Relaxed structures from a DFT study of an O dangling bond (backed by one Si) near the interface of SiO2 on Si(001) (model 2)

They can include metastable forms and reference structures, such as a clean host or a free molecule. Learned potentials proposed many of the starting structures, and made any amorphous part.

A periodic cell (H5O84Si167, charge +1), relaxed in r2SCAN:
256
Lattice="12.1738 0 0 0 12.1738 0 0.0833 -0.0539 29.9199" pbc="T T T"
H 12.171 8.204 0.087
Si 9.098 6.955 0.183
Si 7.02 10.742 0.508
Si 4.081 5.225 0.622
O 7.878 7.913 0.69
Si 0.935 0.399 0.806
O 8.658 5.56 0.889
H 3.507 1.221 1.116
Si 10.068 2.994 1.078
O 3.838 6.772 1.057
Si 11.184 7.754 1.083
Si 4.893 1.752 1.165
Si 0.031 4.084 1.191
O 2.029 11.405 1.164
Si 10.907 11.636 1.265
Si 7.315 8.849 1.917
O 2.967 9.079 1.916
Si 6.135 0.05 2.176
Si 8.737 4.587 2.202
Si 1.128 2.325 2.288
Si 4.722 3.742 2.335
Si 12.056 6.049 2.447
Si 3.533 7.624 2.404
Si 9.907 1.135 2.483
Si 10.98 9.639 2.465
Si 2.504 10.551 2.462
Si 6.726 4.266 3.497
Si 5.588 7.987 3.506
Si 7.91 0.652 3.623
Si 9.015 9.183 3.632
Si 4.359 11.493 3.608
Si 2.957 2.99 3.662
Si 1.779 6.65 3.711
Si 10.27 5.449 3.809
Si 0.612 10.215 3.841
Si 11.64 1.813 3.864
Si 6.128 6.109 4.881
Si 3.675 1.153 4.969
Si 7.299 2.477 4.97
Si 2.399 4.813 5.045
Si 9.634 7.334 5.032
Si 4.93 9.7 5.003
Si 8.475 10.99 5.016
Si 0.032 12.099 5.13
Si 10.972 3.651 5.154
Si 1.218 8.41 5.162
Si 5.484 1.829 6.34
Si 4.286 5.473 6.303
Si 1.889 0.567 6.41
Si 9.099 3.033 6.412
Si 7.842 6.696 6.403
Si 11.482 7.881 6.434
Si 3.089 9.091 6.403
Si 6.691 10.357 6.408
Si 10.321 11.539 6.409
Si 0.614 4.268 6.481
Si 6.083 0.009 7.739
Si 4.883 3.654 7.711
Si 3.675 7.26 7.741
Si 9.728 1.195 7.759
Si 1.25 2.394 7.769
Si 8.501 4.869 7.757
Si 12.148 6.084 7.813
Si 7.27 8.522 7.764
Si 10.928 9.719 7.781
Si 2.469 10.911 7.771
Si 7.913 0.587 9.11
Si 11.578 1.783 9.11
Si 3.066 3.042 9.111
Si 6.679 4.253 9.121
Si 10.308 5.465 9.149
Si 1.823 6.721 9.122
Si 5.447 7.92 9.134
Si 9.092 9.121 9.129
Si 0.613 10.335 9.116
Si 4.279 11.579 9.12
Si 3.662 1.207 10.492
Si 7.286 2.395 10.46
Si 10.947 3.603 10.457
Si 2.442 4.875 10.452
Si 6.099 6.101 10.471
Si 9.725 7.314 10.49
Si 1.218 8.534 10.511
Si 4.858 9.754 10.496
Si 8.519 10.946 10.492
Si 12.187 12.136 10.506
Si 9.111 2.97 11.809
Si 0.595 4.26 11.784
Si 4.262 5.493 11.814
Si 6.686 10.377 11.844
Si 1.851 0.576 11.87
Si 5.482 1.801 11.867
Si 7.896 6.74 11.853
Si 11.534 7.951 11.855
Si 3.027 9.198 11.874
Si 10.359 11.51 11.867
Si 1.246 2.449 13.135
Si 8.5 4.832 13.088
Si 12.119 6.077 13.127
Si 3.687 7.339 13.148
Si 9.71 1.142 13.204
Si 4.904 3.669 13.168
Si 7.349 8.606 13.224
Si 10.973 9.73 13.326
Si 6.032 12.135 13.264
Si 2.421 10.956 13.354
Si 11.593 1.805 14.448
Si 1.784 6.756 14.383
Si 3.076 3.05 14.497
Si 6.731 4.279 14.53
Si 10.264 5.44 14.461
Si 5.507 7.979 14.516
Si 7.873 0.528 14.599
Si 9.131 9.182 14.71
Si 4.266 11.514 14.748
Si 0.59 10.364 14.769
Si 2.555 4.998 15.684
Si 7.407 2.455 15.846
Si 10.968 3.612 15.769
Si 6.353 6.216 15.817
Si 9.402 7.125 15.873
Si 12.14 0.157 16.022
Si 3.666 1.293 15.955
Si 1.154 8.366 15.978
Si 4.859 9.587 16.125
Si 8.483 10.996 16.17
O 7.867 6.662 16.426
Si 0.61 4.49 16.941
Si 4.218 6.049 17.033
Si 11.484 7.301 17.136
Si 5.569 1.997 17.195
Si 9.351 2.619 17.198
Si 10.099 0.285 17.269
Si 1.795 0.917 17.339
Si 3.208 8.241 17.299
O 12.129 5.863 17.581
Si 6.746 9.964 17.557
O 5.32 3.35 18.058
O 6.029 0.853 18.237
H 2.172 11.961 18.225
Si 1.459 3.001 18.509
O 11.333 8.091 18.532
O 9.134 3.402 18.639
Si 4.272 4.406 18.7
O 2.997 8.535 18.897
O 2.895 3.603 19.014
Si 6.016 11.62 19.028
O 9.896 10.166 19.174
O 8.835 7.845 19.417
Si 7.282 8.387 19.366
Si 10.484 11.653 19.431
O 6.249 7.125 19.496
Si 10.241 8.648 19.567
O 4.522 11.391 19.61
O 0.461 2.921 19.773
O 12.057 11.676 19.861
O 4.875 4.941 20.092
Si 8.901 3.227 20.248
O 7.064 11.707 20.259
O 7.895 1.987 20.47
Si 2.937 8.34 20.515
H 7.067 9.213 20.575
O 9.639 0.07 20.679
Si 5.379 6.367 20.666
O 2.322 0.033 20.786
O 10.314 2.89 20.948
O 1.436 7.932 20.942
Si 8.109 0.488 21.037
O 8.241 4.513 20.975
O 4.067 7.268 20.99
O 10.97 8.663 20.991
Si 3.656 11.289 20.977
Si 11.897 2.754 21.201
O 3.258 9.748 21.212
Si 0.752 12.098 21.184
Si 12.198 7.908 21.743
O 0.161 1.307 21.763
O 11.73 6.369 21.804
O 6.314 6.002 21.938
O 4.56 11.749 22.217
O 0.154 3.857 22.27
Si 7.343 4.791 22.321
O 0.659 10.966 22.3
H 7.909 0.387 22.482
O 6.596 3.412 22.744
Si 12.036 5.283 22.955
O 0.116 8.628 23.196
O 8.258 5.228 23.585
Si 12.23 10.206 23.581
O 4.961 1.593 23.74
O 1.171 5.792 23.722
Si 4.596 0.03 23.77
O 10.721 10.755 23.8
O 10.822 5.277 23.997
Si 6.115 2.645 24.101
O 3.142 11.91 24.408
Si 9.437 4.793 24.62
O 5.722 11.41 24.601
O 7.334 1.831 24.81
O 9.535 3.182 24.769
O 8.217 10.631 24.76
O 6.309 8.882 24.915
O 0.973 10.491 24.885
O 3.252 5.221 25.022
O 5.615 6.343 24.957
Si 9.731 11.099 25.035
O 5.536 3.757 25.094
O 9.661 0.538 25.25
Si 1.663 5.37 25.198
Si 6.728 10.387 25.317
Si 8.819 1.91 25.456
Si 4.749 5.082 25.523
Si 2.398 10.986 25.499
O 0.96 3.969 25.593
Si 6.053 7.604 25.858
O 3.33 9.713 25.871
O 9.232 5.498 26.065
O 1.293 6.604 26.201
O 10.31 10.187 26.238
O 2.945 2.497 26.704
O 7.408 7.296 26.692
O 0.421 1.548 26.822
Si 1.44 2.885 26.755
O 4.879 7.919 26.924
O 2.161 11.738 26.9
O 8.708 2.203 27.045
O 6.673 10.526 26.954
O 4.783 5.192 27.135
Si 8.309 6.084 27.255
Si 3.738 8.993 27.27
O 12.034 8.499 27.493
Si 1.107 7.424 27.577
Si 11.159 9.876 27.567
Si 0.914 0.252 27.657
O 7.359 4.896 27.807
O 2.439 8.292 27.924
O 12.029 11.205 27.875
O 5.637 2.933 28.054
O 0.988 3.711 28.11
Si 5.825 4.524 28.146
O 5.508 0.283 28.241
O 4.42 10.044 28.32
Si 5.823 10.864 28.312
O 9.337 0.124 28.485
Si 8.87 1.678 28.544
O 9.195 6.663 28.498
O 0.923 6.302 28.755
O 10.037 9.76 28.773
Si 5.888 1.666 28.995
O 1.27 0.737 29.18
Si 1.29 4.774 29.235
O 7.479 1.676 29.368
O 9.864 2.624 29.406
O 5.493 5.108 29.621
Si 9.412 11.067 29.564
O 2.854 4.699 29.726

A periodic cell (H5O84Si167, net moment 1 μB), relaxed in r2SCAN:
256
Lattice="12.1738 0 0 0 12.1738 0 0.0833 -0.0539 29.9199" pbc="T T T"
H 12.162 8.205 0.084
Si 9.096 6.965 0.192
Si 7.028 10.746 0.521
Si 4.082 5.23 0.634
O 7.872 7.923 0.684
Si 0.935 0.403 0.813
O 8.652 5.571 0.894
H 3.51 1.225 1.115
Si 10.064 3.002 1.083
O 3.84 6.779 1.056
Si 11.183 7.762 1.091
Si 4.895 1.756 1.176
Si 0.027 4.092 1.201
O 2.035 11.412 1.159
Si 10.91 11.641 1.268
Si 7.317 8.85 1.929
O 2.974 9.087 1.904
Si 6.137 0.056 2.186
Si 8.736 4.594 2.207
Si 1.127 2.33 2.292
Si 4.722 3.747 2.344
Si 3.533 7.632 2.406
Si 9.912 1.145 2.483
Si 12.055 6.058 2.455
Si 10.987 9.65 2.472
Si 2.508 10.556 2.461
Si 6.727 4.272 3.504
Si 5.586 7.993 3.503
Si 7.915 0.658 3.624
Si 9.023 9.187 3.629
Si 4.357 11.495 3.609
Si 2.954 2.995 3.669
Si 1.785 6.661 3.71
Si 10.268 5.455 3.813
Si 0.625 10.219 3.84
Si 11.641 1.813 3.87
Si 6.126 6.116 4.885
Si 3.673 1.157 4.971
Si 7.301 2.481 4.973
Si 2.394 4.823 5.048
Si 9.634 7.342 5.039
Si 4.933 9.706 5.007
Si 8.48 10.995 5.015
Si 0.039 12.105 5.131
Si 10.969 3.654 5.154
Si 1.219 8.419 5.168
Si 5.485 1.83 6.341
Si 4.287 5.475 6.306
Si 1.891 0.563 6.415
Si 9.102 3.033 6.416
Si 7.846 6.697 6.402
Si 11.49 7.882 6.435
Si 3.097 9.091 6.405
Si 6.696 10.357 6.405
Si 10.326 11.539 6.406
Si 0.613 4.267 6.483
Si 6.088 0.011 7.736
Si 4.881 3.655 7.713
Si 3.677 7.264 7.744
Si 9.731 1.194 7.759
Si 1.248 2.396 7.771
Si 8.498 4.869 7.761
Si 12.143 6.085 7.817
Si 7.273 8.525 7.765
Si 10.931 9.723 7.781
Si 2.475 10.915 7.774
Si 7.916 0.583 9.11
Si 11.579 1.778 9.115
Si 3.065 3.038 9.114
Si 6.682 4.248 9.124
Si 1.827 6.715 9.123
Si 5.456 7.916 9.134
Si 9.1 9.117 9.127
Si 0.616 10.331 9.116
Si 4.286 11.573 9.121
Si 10.312 5.46 9.153
Si 3.663 1.203 10.493
Si 7.286 2.389 10.464
Si 10.943 3.598 10.462
Si 2.441 4.872 10.456
Si 6.098 6.097 10.475
Si 9.724 7.313 10.491
Si 1.221 8.532 10.509
Si 4.865 9.755 10.494
Si 8.521 10.944 10.492
Si 12.189 12.132 10.509
Si 9.114 2.96 11.814
Si 0.597 4.25 11.789
Si 4.268 5.484 11.818
Si 6.692 10.368 11.845
Si 1.855 0.567 11.875
Si 5.482 1.792 11.869
Si 7.904 6.73 11.854
Si 11.539 7.94 11.856
Si 3.036 9.188 11.87
Si 10.36 11.502 11.871
Si 1.246 2.441 13.14
Si 8.499 4.824 13.093
Si 12.12 6.069 13.131
Si 3.686 7.335 13.145
Si 9.709 1.134 13.21
Si 4.903 3.659 13.175
Si 7.349 8.599 13.224
Si 10.976 9.721 13.327
Si 6.033 12.127 13.267
Si 2.425 10.946 13.353
Si 1.794 6.741 14.383
Si 11.595 1.794 14.453
Si 3.079 3.039 14.501
Si 6.737 4.267 14.532
Si 10.268 5.427 14.467
Si 5.512 7.963 14.516
Si 7.871 0.517 14.603
Si 9.133 9.168 14.711
Si 0.594 10.349 14.77
Si 4.266 11.501 14.752
Si 2.546 4.984 15.691
Si 10.968 3.6 15.778
Si 6.35 6.203 15.819
Si 7.403 2.445 15.854
Si 9.401 7.112 15.876
Si 12.143 0.144 16.024
Si 3.665 1.282 15.961
Si 1.156 8.351 15.978
Si 4.859 9.571 16.123
Si 8.485 10.984 16.169
O 7.866 6.651 16.434
Si 0.61 4.48 16.95
Si 4.219 6.033 17.036
Si 11.485 7.288 17.136
Si 5.566 1.985 17.199
Si 9.351 2.606 17.199
Si 10.099 0.274 17.267
Si 1.794 0.906 17.345
Si 3.208 8.225 17.299
O 12.124 5.852 17.595
Si 6.746 9.952 17.555
O 5.312 3.332 18.074
O 6.029 0.842 18.245
H 2.166 11.948 18.231
Si 1.455 2.992 18.513
O 11.334 8.085 18.532
O 9.138 3.385 18.648
Si 4.266 4.396 18.704
O 2.998 8.528 18.901
O 2.887 3.598 19.03
Si 6.019 11.607 19.028
O 9.895 10.159 19.185
O 8.835 7.836 19.421
Si 7.281 8.38 19.362
Si 10.484 11.648 19.427
O 6.251 7.114 19.498
Si 10.241 8.638 19.566
O 4.525 11.379 19.619
O 0.461 2.907 19.785
O 12.057 11.668 19.867
O 4.873 4.93 20.1
Si 8.902 3.216 20.254
O 7.066 11.696 20.263
O 7.893 1.979 20.485
Si 2.939 8.331 20.515
H 7.064 9.199 20.575
O 9.642 0.065 20.679
Si 5.379 6.357 20.665
O 2.324 0.023 20.797
O 1.439 7.923 20.949
Si 8.111 0.475 21.039
O 10.312 2.883 20.964
O 8.242 4.504 20.98
O 4.069 7.261 20.994
O 10.97 8.651 20.993
Si 3.658 11.279 20.981
Si 11.897 2.743 21.21
O 3.258 9.739 21.219
Si 0.751 12.089 21.188
Si 12.198 7.899 21.743
O 0.16 1.296 21.775
O 11.732 6.359 21.805
O 6.314 5.995 21.94
O 4.561 11.74 22.224
O 0.153 3.845 22.283
Si 7.342 4.784 22.321
O 0.658 10.955 22.304
H 7.914 0.368 22.485
O 6.594 3.406 22.747
Si 12.034 5.275 22.959
O 0.111 8.619 23.199
O 8.254 5.222 23.589
Si 12.227 10.197 23.584
O 4.959 1.587 23.745
O 1.167 5.789 23.726
Si 4.596 0.024 23.775
O 10.719 10.749 23.804
O 10.818 5.276 24
Si 6.113 2.642 24.104
O 3.14 11.905 24.411
Si 9.434 4.79 24.625
O 5.721 11.407 24.61
O 7.332 1.831 24.815
O 9.535 3.179 24.771
O 8.214 10.628 24.767
O 6.305 8.88 24.923
O 0.973 10.483 24.887
O 3.248 5.219 25.026
O 5.611 6.342 24.964
Si 9.729 11.096 25.04
O 5.531 3.756 25.092
O 9.659 0.536 25.249
Si 1.659 5.375 25.205
Si 6.726 10.385 25.329
Si 8.818 1.908 25.461
Si 4.746 5.08 25.528
Si 2.396 10.982 25.503
O 0.954 3.976 25.603
Si 6.05 7.602 25.867
O 3.329 9.711 25.878
O 9.227 5.497 26.069
O 1.295 6.614 26.201
O 10.31 10.184 26.241
O 2.943 2.493 26.694
O 7.407 7.295 26.697
O 0.423 1.55 26.821
Si 1.436 2.889 26.76
O 4.875 7.917 26.932
O 2.16 11.742 26.899
O 8.711 2.204 27.047
O 6.673 10.523 26.964
O 4.777 5.186 27.139
Si 8.307 6.083 27.264
Si 3.739 8.995 27.28
O 12.033 8.502 27.495
Si 1.105 7.427 27.584
Si 11.155 9.878 27.575
Si 0.914 0.254 27.663
O 7.353 4.893 27.805
O 2.437 8.296 27.931
O 12.029 11.207 27.87
O 5.631 2.93 28.059
O 1.006 3.71 28.117
O 5.514 0.283 28.247
Si 5.821 4.521 28.154
O 4.422 10.047 28.325
Si 5.83 10.864 28.331
O 9.336 0.128 28.486
O 9.193 6.662 28.504
Si 8.872 1.682 28.55
O 0.922 6.299 28.753
O 10.033 9.767 28.776
Si 5.888 1.666 29.007
O 1.269 0.74 29.181
Si 1.291 4.775 29.25
O 7.481 1.687 29.37
O 9.865 2.634 29.405
O 5.492 5.11 29.624
Si 9.412 11.075 29.575
O 2.858 4.704 29.729

A periodic cell (H5O84Si167, charge -1), relaxed in HSE06:
256
Lattice="12.1738 0 0 0 12.1738 0 0.0833 -0.0539 29.9199" pbc="T T T"
H 12.109 8.228 0.122
Si 9.076 6.968 0.243
Si 7.064 10.756 0.526
Si 4.009 5.205 0.627
O 7.845 7.938 0.685
Si 0.918 0.403 0.86
O 8.614 5.596 0.965
H 3.512 1.196 1.133
Si 10.047 3.022 1.122
O 3.757 6.74 1.077
Si 11.151 7.78 1.14
Si 4.892 1.739 1.196
O 2.025 11.416 1.195
Si 0.009 4.109 1.272
Si 10.91 11.655 1.32
Si 7.303 8.858 1.943
O 2.955 9.079 1.92
Si 6.144 0.048 2.199
Si 1.107 2.329 2.337
Si 4.69 3.736 2.345
Si 8.718 4.598 2.255
Si 3.499 7.62 2.422
Si 9.903 1.163 2.514
Si 12.022 6.079 2.509
Si 10.965 9.665 2.517
Si 2.496 10.547 2.482
Si 6.695 4.271 3.518
Si 5.564 7.992 3.492
Si 7.905 0.664 3.643
Si 9 9.19 3.647
Si 4.351 11.489 3.612
Si 2.937 2.996 3.692
Si 1.766 6.673 3.741
Si 11.623 1.825 3.907
Si 10.243 5.463 3.855
Si 0.619 10.219 3.86
Si 6.105 6.122 4.889
Si 3.664 1.153 4.976
Si 7.277 2.483 4.985
Si 4.921 9.703 5.011
Si 8.465 11 5.029
Si 2.376 4.828 5.064
Si 9.609 7.355 5.067
Si 0.027 12.109 5.145
Si 10.948 3.661 5.184
Si 1.201 8.428 5.197
Si 4.274 5.478 6.311
Si 1.881 0.56 6.421
Si 5.467 1.825 6.351
Si 9.08 3.033 6.429
Si 7.825 6.697 6.41
Si 11.476 7.884 6.448
Si 3.091 9.091 6.411
Si 6.68 10.352 6.407
Si 10.313 11.536 6.41
Si 0.601 4.269 6.499
Si 6.075 0.007 7.736
Si 4.865 3.655 7.715
Si 3.666 7.267 7.748
Si 9.716 1.192 7.76
Si 1.237 2.393 7.773
Si 8.477 4.869 7.767
Si 12.126 6.086 7.826
Si 7.257 8.526 7.77
Si 10.916 9.727 7.788
Si 2.468 10.917 7.776
Si 7.902 0.575 9.106
Si 11.567 1.772 9.111
Si 3.053 3.035 9.114
Si 6.669 4.241 9.125
Si 1.819 6.712 9.121
Si 5.447 7.912 9.135
Si 9.088 9.112 9.125
Si 0.606 10.328 9.112
Si 4.275 11.57 9.12
Si 10.3 5.454 9.153
Si 3.654 1.202 10.488
Si 7.272 2.38 10.459
Si 10.929 3.591 10.455
Si 2.429 4.87 10.451
Si 6.087 6.092 10.471
Si 9.711 7.31 10.486
Si 1.212 8.531 10.503
Si 4.854 9.754 10.486
Si 8.511 10.941 10.485
Si 12.18 12.13 10.502
Si 9.105 2.947 11.8
Si 0.587 4.243 11.776
Si 4.263 5.475 11.806
Si 7.898 6.72 11.845
Si 11.532 7.931 11.846
Si 6.68 10.365 11.833
Si 1.845 0.562 11.864
Si 5.471 1.785 11.861
Si 3.03 9.182 11.859
Si 10.352 11.496 11.86
Si 1.235 2.437 13.126
Si 8.491 4.81 13.075
Si 12.111 6.06 13.117
Si 3.68 7.328 13.124
Si 9.702 1.127 13.198
Si 4.893 3.652 13.164
Si 7.339 8.596 13.2
Si 10.972 9.717 13.309
Si 2.419 10.942 13.335
Si 6.02 12.121 13.255
Si 11.588 1.786 14.438
Si 10.262 5.404 14.447
Si 1.795 6.726 14.354
Si 3.069 3.033 14.48
Si 6.736 4.252 14.511
Si 5.508 7.955 14.49
Si 7.864 0.507 14.581
Si 9.123 9.157 14.677
Si 4.252 11.496 14.738
Si 0.593 10.342 14.75
Si 2.53 4.974 15.673
Si 7.396 2.428 15.836
Si 10.962 3.584 15.773
Si 6.35 6.196 15.781
Si 9.393 7.101 15.83
Si 3.65 1.282 15.942
Si 1.161 8.338 15.938
Si 12.145 0.14 16.002
Si 4.851 9.562 16.095
Si 8.478 10.97 16.131
O 7.863 6.647 16.398
Si 0.598 4.483 16.941
Si 4.222 6.029 16.99
Si 11.481 7.288 17.072
Si 10.094 0.249 17.223
Si 5.553 1.981 17.169
Si 9.343 2.579 17.178
Si 1.78 0.929 17.333
Si 3.207 8.21 17.263
Si 6.738 9.959 17.517
O 12.1 5.856 17.564
O 5.316 3.339 18.027
O 5.997 0.847 18.232
H 2.16 11.979 18.223
O 11.333 8.124 18.444
Si 1.46 3.019 18.515
O 9.128 3.334 18.642
Si 4.281 4.407 18.663
O 2.999 8.492 18.869
O 2.905 3.616 18.995
Si 6.021 11.608 19
O 9.915 10.148 19.212
O 8.84 7.827 19.335
Si 7.294 8.389 19.31
Si 10.494 11.645 19.384
O 6.258 7.135 19.474
Si 10.248 8.612 19.511
O 4.539 11.354 19.605
O 0.524 2.96 19.831
O 12.071 11.707 19.797
O 4.902 4.934 20.055
O 7.083 11.703 20.22
Si 8.923 3.197 20.25
O 7.907 1.98 20.534
Si 2.946 8.303 20.481
H 7.118 9.209 20.529
O 9.659 0.082 20.626
Si 5.4 6.357 20.63
O 2.339 -0.008 20.79
O 10.347 2.878 20.933
O 1.452 7.883 20.918
O 10.964 8.52 20.936
Si 8.13 0.456 21.019
O 8.279 4.495 20.977
O 4.082 7.244 20.969
Si 3.672 11.248 20.963
Si 0.757 12.072 21.138
Si 11.922 2.735 21.223
O 3.262 9.71 21.184
O 0.185 1.275 21.749
Si 12.21 7.837 21.708
O 11.803 6.286 21.823
O 6.342 5.995 21.901
O 0.604 10.899 22.198
O 4.588 11.695 22.2
Si 7.371 4.793 22.305
O 0.127 3.786 22.366
H 7.946 0.291 22.46
O 6.607 3.433 22.749
Si 12.048 5.235 23.014
O 0.088 8.583 23.144
Si 12.236 10.164 23.52
O 8.277 5.238 23.574
Si 4.661 -0.018 23.748
O 5.017 1.551 23.706
O 1.169 5.718 23.811
O 10.753 10.745 23.798
O 10.825 5.301 24.044
Si 6.123 2.647 24.087
O 3.221 11.881 24.405
Si 9.43 4.81 24.64
O 5.819 11.386 24.555
O 1.062 10.421 24.748
O 7.343 1.89 24.836
O 9.548 3.205 24.773
O 8.307 10.599 24.839
O 6.39 8.875 24.93
O 5.439 3.735 25.046
O 5.716 6.335 24.973
O 3.289 5.33 25.05
Si 9.812 11.129 25.064
O 9.662 0.571 25.183
Si 1.702 5.354 25.284
Si 6.799 10.383 25.339
Si 8.842 1.931 25.467
Si 4.79 5.12 25.512
Si 2.419 10.949 25.46
O 1.182 3.862 25.652
Si 6.118 7.611 25.88
O 3.367 9.693 25.859
O 9.201 5.488 26.091
O 1.254 6.541 26.299
O 10.475 10.321 26.276
O 7.442 7.302 26.748
O 2.086 11.688 26.809
O 12.161 1.606 26.929
Si 1.077 2.854 26.939
O 4.918 7.915 26.906
O 8.74 2.213 27.05
O 6.688 10.543 26.962
O 4.79 5.167 27.119
O 2.285 1.888 27.304
Si 8.312 6.069 27.313
Si 3.782 8.994 27.262
O 12.132 8.609 27.519
Si 1.124 7.468 27.632
Si 11.321 10.05 27.631
Si 1.095 0.527 27.654
O 7.333 4.889 27.836
O 2.514 8.255 27.914
O 12.177 11.345 27.971
O 5.568 2.927 28.073
O 0.731 3.927 28.107
Si 5.8 4.514 28.173
O 5.528 0.285 28.258
O 4.461 10.038 28.311
Si 5.859 10.869 28.342
O 9.332 0.168 28.529
Si 8.886 1.717 28.566
O 9.196 6.62 28.558
O 10.136 9.847 28.776
O 0.921 6.405 28.858
Si 5.881 1.668 29.024
O 1.261 0.825 29.285
O 7.471 1.743 29.349
Si 1.206 4.854 29.309
O 9.842 2.682 29.441
O 5.426 5.109 29.622
Si 9.462 11.106 29.593
O 2.798 4.682 29.686
